Relaxed surfaces of Zr12Tl3Sn (Pmmm)

Miller indices refer to the conventional cell with roughly a = 5.7 Å, b = 5.7 Å, c = 11.3 Å. A slab's termination, or an adsorbate's site, needn't be the most stable one. Unless it was free, the lattice is the bulk crystal's, which may come from another functional.

A (001) slab (2 Sn, 6 Tl and 24 Zr atoms, net moment 2 μB), relaxed in r2SCAN with the first 14 atoms held:
32
Lattice="7.9857 0 0 -0.0039 7.9857 0 0 0 26.2933" pbc="T T F"
Tl 0 0 11.719
Zr 4.992 0.999 11.742
Zr 6.985 2.993 11.742
Tl 3.991 3.993 11.719
Zr 0.997 4.992 11.742
Zr 2.99 6.986 11.742
Zr 1.995 1.996 13.12
Zr 5.986 5.989 13.12
Sn 3.993 0 14.546
Zr 6.988 0.998 14.546
Zr 4.989 2.995 14.546
Sn -0.002 3.993 14.546
Zr 2.993 4.99 14.546
Zr 0.994 6.988 14.546
Zr 1.995 1.996 7.637
Tl 7.978 3.998 8.808
Tl 3.994 7.98 8.808
Zr 7.012 1.003 9.006
Zr 4.965 2.989 9.006
Zr 2.987 4.967 9.006
Zr 1 7.012 9.006
Zr 5.986 5.989 10.118
Zr 1.995 1.996 10.304
Zr 5.986 5.989 15.973
Zr 1.995 1.996 16.086
Zr 4.989 0.967 17.227
Zr 6.987 3.026 17.227
Zr 0.964 4.99 17.227
Zr 3.023 6.989 17.227
Tl 3.993 3.995 17.442
Tl 7.98 7.984 17.442
Zr 5.986 5.989 18.646

A (001) slab (1 Sn, 3 Tl and 12 Zr atoms, net moment 2.8 μB), relaxed in r2SCAN with the first 8 atoms held:
16
Lattice="5.6481 0 0 0 5.6454 0 0 0 24.8734" pbc="T T F"
Zr 1.411 0 10.327
Zr 4.237 0 10.327
Sn 2.824 2.823 10.327
Zr 0 2.823 11.753
Zr 2.824 1.41 13.131
Zr 2.824 4.236 13.131
Tl 0 0 13.154
Zr 0 2.823 14.574
Tl 0 0 7.46
Zr 2.824 1.38 7.68
Zr 2.824 4.266 7.68
Zr 0 2.823 8.819
Zr 1.369 0 15.888
Zr 4.279 0 15.888
Tl 2.824 2.823 16.093
Zr 0 2.823 17.274

A (114) slab (5 Sn, 15 Tl and 60 Zr atoms, net moment 14.4 μB), relaxed in r2SCAN:
80
Lattice="7.9857 0 0 0.0077 19.5608 0 0 0 25.4062" pbc="T T F"
Zr 6.807 2.575 7.747
Zr 1.168 7.473 7.733
Zr 6.809 12.373 7.75
Zr 1.191 17.282 7.753
Tl 3.946 1.551 8.053
Zr 1.943 3.974 8.129
Tl 4.044 6.437 8.065
Zr 6.04 8.86 8.114
Tl 3.962 11.313 8.066
Zr 1.952 13.729 8.094
Sn 4.014 16.22 8.115
Zr 6.02 18.628 8.108
Zr 0.931 0.859 8.698
Zr 7.053 5.717 8.702
Zr 0.919 10.62 8.726
Zr 7.067 15.513 8.681
Zr 4.982 4.055 9.811
Zr 2.994 8.938 9.813
Zr 5.01 13.844 9.807
Zr 3.004 18.73 9.8
Zr 1.984 15.501 10.348
Zr 5.985 0.84 10.353
Zr 2.009 5.724 10.367
Tl 7.986 8.154 10.439
Zr 5.997 10.612 10.358
Sn 7.978 13.056 10.413
Tl 7.985 17.945 10.435
Tl 7.978 3.28 10.454
Zr 2.949 2.445 10.939
Zr 5.04 7.342 10.949
Zr 2.941 12.234 10.914
Zr 5.023 17.115 10.916
Zr 0.996 0.809 12.132
Zr 0.999 10.599 12.118
Zr 6.974 15.476 12.101
Zr 6.995 5.717 12.161
Tl 3.99 0 12.703
Zr 5.98 2.434 12.705
Tl 4.002 4.887 12.717
Zr 2.005 7.327 12.7
Sn 3.992 9.78 12.703
Zr 5.98 12.235 12.706
Tl 3.984 14.674 12.69
Zr 2.006 17.127 12.702
Zr 0.991 13.845 13.246
Zr 1.012 4.085 13.306
Zr 6.986 8.961 13.287
Zr 6.991 18.751 13.275
Zr 2.963 2.445 14.49
Zr 5.044 7.327 14.492
Zr 2.945 12.219 14.457
Zr 5.037 17.115 14.466
Tl 0.001 1.616 14.972
Sn 0.008 6.504 14.993
Zr 1.988 8.95 15.048
Tl 7.984 11.407 14.967
Zr 5.976 13.837 15.038
Tl 0.007 16.281 14.954
Zr 6.002 4.061 15.059
Zr 2.003 18.722 15.051
Zr 4.983 0.831 15.606
Zr 2.976 5.716 15.6
Zr 4.991 10.622 15.593
Zr 3.004 15.506 15.596
Zr 0.92 4.046 16.725
Zr 7.065 8.941 16.681
Zr 0.93 13.843 16.706
Zr 7.059 18.706 16.708
Zr 1.965 0.931 17.299
Sn 3.973 3.34 17.291
Zr 6.032 5.832 17.312
Tl 4.023 8.248 17.341
Zr 1.944 10.702 17.291
Tl 3.941 13.124 17.341
Zr 6.042 15.579 17.28
Tl 4.043 18.008 17.351
Zr 6.796 2.274 17.655
Zr 1.175 7.19 17.656
Zr 6.815 12.085 17.674
Zr 1.181 16.98 17.661

A (011) slab (3 Sn, 9 Tl and 36 Zr atoms, net moment 10.7 μB), relaxed in r2SCAN with the first 18 atoms held:
48
Lattice="5.6481 0 0 0 12.6257 0 0 0 29.5257" pbc="T T F"
Tl 0 7.571 11.926
Zr 0 0.011 12.55
Zr 2.824 1.876 13.197
Zr 1.41 5.048 13.187
Zr 4.238 5.048 13.187
Zr 2.824 8.221 13.177
Sn 2.824 11.361 13.187
Zr 0 10.086 13.825
Tl 0 2.526 14.448
Zr 0 7.563 15.086
Zr 2.824 3.136 15.719
Tl 2.824 6.311 15.712
Zr 2.824 9.485 15.705
Zr 1.411 12.623 15.712
Zr 4.237 12.623 15.712
Zr 0 5.059 16.338
Tl 0 10.095 16.976
Zr 0 2.535 17.599
Zr 0 10.22 7.684
Zr 2.824 5.518 8.144
Sn 2.824 8.792 8.075
Zr 2.824 11.883 8.151
Zr 1.474 2.559 8.325
Zr 4.174 2.559 8.325
Zr 0 7.57 8.792
Tl 0 0.04 9.375
Zr 0 5.02 9.966
Zr 2.824 6.935 10.61
Zr 1.409 10.097 10.609
Zr 4.24 10.097 10.609
Zr 2.824 0.614 10.662
Tl 2.824 3.802 10.738
Zr 0 2.538 11.306
Sn 2.824 1.237 18.222
Zr 2.824 4.404 18.263
Zr 1.407 7.57 18.287
Zr 4.241 7.57 18.287
Zr 2.824 10.753 18.251
Zr 0 0.004 18.827
Tl 0 5.031 19.532
Zr 0 10.121 20.122
Zr 1.433 2.533 20.615
Zr 4.215 2.533 20.615
Zr 2.824 5.833 20.731
Zr 2.824 12.103 20.82
Tl 2.824 8.941 20.872
Zr 0 7.498 21.239
Tl 0 0.113 21.882

A (112) slab (4 Sn, 12 Tl and 48 Zr atoms, net moment 3.2 μB), relaxed in r2SCAN:
64
Lattice="7.9857 0 0 0.0039 13.8315 0 0 0 28.0363" pbc="T T F"
Tl 7.947 6.929 7.647
Zr 5.139 3.207 8.449
Zr 2.037 4.484 8.414
Zr 4.804 6.411 8.414
Zr 1.082 9.916 8.419
Zr 6.186 11.234 8.45
Zr 0.668 13.164 8.484
Sn 0.014 2.309 9.11
Tl 3.964 9.249 9.11
Zr 3.016 1.785 9.898
Zr 2.998 12.128 9.913
Zr 6.026 13.797 9.925
Zr 6.97 5.175 9.964
Zr 2.004 6.94 9.965
Zr 6.958 8.638 9.989
Tl 3.969 4.647 10.811
Tl 0.022 11.49 10.852
Zr 0.99 0.558 11.472
Zr 5.974 2.338 11.492
Zr 1.014 3.991 11.514
Zr 5.007 10.981 11.549
Zr 4.953 7.498 11.572
Zr 2.001 9.244 11.58
Sn 3.988 0.001 12.369
Tl 7.986 6.917 12.408
Zr 2.994 2.862 13.171
Zr 5.985 4.621 13.2
Zr 2.988 6.353 13.225
Zr 6.978 9.804 13.244
Zr 2.012 11.527 13.22
Zr 6.977 13.255 13.187
Tl 7.975 2.294 13.983
Tl 3.997 9.232 14.054
Zr 4.994 1.722 14.793
Zr 1.001 5.172 14.813
Zr 5.989 6.904 14.836
Zr 4.999 12.102 14.85
Zr 1.979 13.829 14.816
Zr 0.993 8.663 14.865
Tl 3.988 4.608 15.629
Sn 7.985 11.524 15.667
Zr 6.966 0.545 16.486
Zr 1.986 2.282 16.456
Zr 7.02 4.026 16.465
Zr 2.975 7.535 16.522
Zr 5.999 9.188 16.545
Zr 2.998 10.967 16.564
Tl 3.966 0.036 17.184
Tl 0.018 6.879 17.225
Zr 5.014 2.886 18.049
Zr 1.983 4.585 18.073
Zr 5.003 6.348 18.074
Zr 0.969 9.742 18.14
Zr 5.954 11.56 18.111
Zr 0.994 13.23 18.122
Tl 0.021 2.276 18.925
Sn 3.974 9.216 18.926
Zr 5.786 0.291 19.585
Zr 2.9 1.611 19.614
Zr 7.17 5.116 19.622
Zr 1.948 7.044 19.62
Zr 6.833 8.321 19.588
Zr 3.324 12.19 19.552
Tl 4.024 4.595 20.389

A (013) slab (4 Sn, 12 Tl and 48 Zr atoms, net moment 14.9 μB), relaxed in r2SCAN with the first 23 atoms held:
64
Lattice="5.6481 0 0 0 20.3561 0 0 0 27.5576" pbc="T T F"
Zr 0 7.819 11.833
Tl 2.824 0.78 12.213
Zr 2.824 5.878 12.196
Zr 1.411 10.958 12.213
Zr 4.237 10.958 12.213
Zr 2.824 16.038 12.23
Zr 0 14.098 12.592
Tl 0 17.223 12.993
Zr 0 0.003 13.377
Zr 1.41 3.128 13.779
Zr 4.238 3.128 13.779
Zr 2.824 8.23 13.764
Sn 2.824 13.307 13.779
Zr 2.824 18.383 13.794
Zr 0 6.253 14.18
Tl 0 9.39 14.565
Zr 0 12.515 14.965
Tl 2.824 5.477 15.345
Zr 2.824 10.575 15.328
Zr 1.411 15.655 15.345
Zr 4.237 15.655 15.345
Zr 2.824 0.379 15.362
Zr 0 18.795 15.724
Zr 2.824 19.084 7.656
Zr 1.409 14.129 7.836
Zr 4.239 14.129 7.836
Zr 0 17.373 7.954
Tl 0 0.108 8.182
Zr 0 3.303 8.743
Zr 2.824 1.17 9.107
Zr 2.824 11.205 9.099
Tl 2.824 16.46 9.08
Zr 1.353 6.23 9.263
Zr 4.295 6.23 9.263
Zr 0 9.403 9.454
Tl 0 12.437 9.866
Zr 0 15.656 10.245
Zr 2.824 3.541 10.599
Zr 1.415 18.805 10.604
Zr 4.233 18.805 10.604
Sn 2.824 8.604 10.678
Zr 2.824 13.643 10.652
Zr 0 1.599 11.009
Tl 0 4.679 11.506
Tl 0 1.576 16.125
Zr 0 4.668 16.55
Zr 2.824 2.733 16.865
Zr 2.824 12.95 16.87
Sn 2.824 18.031 16.869
Zr 1.409 7.793 16.96
Zr 4.239 7.793 16.96
Zr 0 10.953 17.285
Tl 0 14.046 17.768
Zr 0 17.109 18.041
Zr 2.824 15.434 18.301
Zr 1.401 20.351 18.363
Zr 4.247 20.351 18.363
Zr 2.824 5.007 18.483
Tl 2.824 10.266 18.496
Zr 0 2.967 18.949
Tl 0 6.09 19.339
Zr 0 9.141 19.453
Sn 2.824 2.235 19.847
Zr 2.824 7.534 19.807

A (103) slab (4 Sn, 12 Tl and 48 Zr atoms, net moment 9.4 μB), relaxed in r2SCAN with the first 23 atoms held:
64
Lattice="5.6454 0 0 0 20.363 0 0 0 27.5339" pbc="T T F"
Zr 2.823 18.004 11.798
Tl 0 4.7 12.205
Zr 0 9.79 12.201
Zr 1.41 14.889 12.218
Zr 4.236 14.889 12.218
Zr 0 19.969 12.202
Zr 2.823 11.739 12.583
Tl 2.823 8.613 12.985
Zr 2.823 5.487 13.386
Zr 1.41 2.337 13.752
Zr 4.236 2.337 13.752
Zr 0 7.437 13.769
Tl 0 12.527 13.765
Zr 0 17.62 13.768
Zr 2.823 19.586 14.171
Sn 2.823 16.445 14.551
Zr 2.823 13.304 14.931
Tl 0 0 15.337
Zr 0 5.09 15.333
Zr 0 15.269 15.335
Zr 1.41 10.19 15.35
Zr 4.236 10.19 15.35
Zr 2.823 7.04 15.716
Tl 0 1.448 7.649
Zr 0 6.733 7.74
Zr 2.823 8.35 8.086
Sn 2.823 5.345 8.277
Zr 2.823 2.223 8.629
Tl 0 9.479 9.033
Zr 0 4.23 9.099
Zr 0 14.62 9.24
Zr 1.435 19.586 9.207
Zr 4.211 19.586 9.207
Zr 2.823 16.338 9.511
Tl 2.823 13.27 9.778
Zr 2.823 10.166 10.269
Zr 1.417 7.002 10.575
Zr 4.229 7.002 10.575
Tl 0 17.25 10.625
Zr 0 1.944 10.686
Zr 0 12.16 10.661
Zr 2.823 3.894 11.019
Sn 2.823 0.795 11.435
Tl 2.823 3.897 16.036
Zr 2.823 0.824 16.544
Zr 0 2.758 16.944
Tl 0 7.817 16.931
Zr 0 12.875 16.896
Zr 1.408 18.014 16.943
Zr 4.238 18.014 16.943
Zr 2.823 14.852 17.302
Sn 2.823 11.684 17.617
Zr 2.823 8.646 18.091
Zr 1.461 5.419 18.299
Zr 4.185 5.419 18.299
Zr 0 0.401 18.439
Zr 0 10.469 18.455
Tl 0 15.671 18.483
Zr 2.823 2.553 18.804
Tl 2.823 19.673 19.345
Zr 2.823 16.555 19.575
Zr 1.426 13.313 19.71
Zr 4.219 13.313 19.71
Zr 0 18.325 19.842

A (110) slab (3 Sn, 9 Tl and 36 Zr atoms, net moment 10.6 μB), relaxed in r2SCAN with the first 16 atoms held:
48
Lattice="7.9857 0 0 0 11.2933 0 0 0 25.9816" pbc="T T F"
Zr 5.986 1.4 11.493
Zr 5.986 4.221 11.493
Zr 5.986 7.073 11.493
Zr 5.986 9.894 11.493
Zr 0.994 0 12.492
Zr 2.99 2.842 12.49
Zr 0.994 5.647 12.492
Zr 2.99 8.451 12.49
Tl 3.989 0 13.489
Tl 7.982 2.82 13.489
Sn 3.989 5.647 13.489
Tl 7.982 8.474 13.489
Zr 6.984 0 14.486
Zr 4.988 2.842 14.489
Zr 6.984 5.647 14.487
Zr 4.988 8.451 14.489
Zr 1.987 1.407 7.813
Zr 1.987 9.886 7.813
Zr 1.971 4.24 7.855
Zr 1.971 7.053 7.855
Zr 5.056 0 8.487
Zr 6.915 2.854 8.489
Zr 5.072 5.647 8.494
Zr 6.915 8.439 8.488
Tl 7.93 0 9.498
Tl 4.044 2.819 9.499
Tl 4.044 8.475 9.499
Sn 7.916 5.647 9.569
Zr 2.999 0 10.481
Zr 0.985 2.839 10.481
Zr 2.984 5.647 10.472
Zr 0.985 8.454 10.481
Zr 1.987 1.406 15.529
Zr 1.994 4.231 15.514
Zr 1.994 7.062 15.514
Zr 1.987 9.887 15.529
Zr 4.988 0 16.448
Zr 6.977 2.837 16.445
Zr 4.975 5.646 16.442
Zr 6.977 8.455 16.445
Sn 7.936 5.646 17.45
Tl 7.889 -0.001 17.527
Tl 4.074 2.828 17.524
Tl 4.074 8.466 17.524
Zr 2.827 0.001 18.26
Zr 1.151 2.833 18.253
Zr 2.81 5.647 18.259
Zr 1.151 8.457 18.253
